Relaxed structures: F-43m BeTe(110) on Fd-3m Si(110)

2 cells of BeTe(110) on 2 of Si(110), with [1-12] along [1-1-2]; the film is strained by −3.8% and −3.8% in the plane and +2.2% along its normal. The learned potential PET-MAD placed the film on the substrate, for up to three pairs of terminations. DFT then relaxed up to 6 Å on each side of the interface, with the rest of the substrate held and the rest of the film rigid, and the same atoms of each slab alone.

The strained slab of F-43m BeTe(110) alone (20 Be and 20 Te atoms), relaxed in r2SCAN+rVV10:
40
Lattice="3.8403 5.431 0 -3.8403 5.431 0 0 0 32" pbc="T T F"
Te -1.932 5.158 6.628
Te 1.909 5.158 6.628
Be -0.012 0.85 7.319
Be -0.012 6.281 7.319
Be -1.934 4.015 8.79
Be 1.907 4.014 8.789
Te -0.013 2.587 8.909
Te -0.012 8.018 8.909
Be -0.013 1.275 10.935
Te -1.932 5.298 10.892
Te 1.908 5.297 10.891
Be -0.012 6.705 10.935
Te -0.014 2.595 12.94
Be -1.934 3.999 12.94
Be 1.906 3.999 12.94
Te -0.014 8.026 12.94
Be -0.014 1.284 14.981
Te -1.934 5.31 14.98
Te 1.906 5.31 14.98
Be -0.014 6.715 14.981
Te -0.014 2.595 17.021
Be -1.934 3.999 17.021
Be 1.906 3.999 17.021
Te -0.014 8.026 17.021
Be -0.014 1.284 19.062
Te -1.934 5.31 19.061
Te 1.906 5.31 19.061
Be -0.014 6.715 19.062
Te -0.013 2.58 21.108
Be -1.933 3.986 21.065
Be 1.907 3.986 21.065
Te -0.013 8.011 21.108
Te -1.932 5.301 23.091
Te 1.909 5.301 23.091
Be -0.012 1.298 23.21
Be -0.012 6.729 23.21
Be -1.932 3.562 24.683
Be 1.909 3.562 24.683
Te -0.012 2.441 25.372
Te -0.012 7.872 25.372
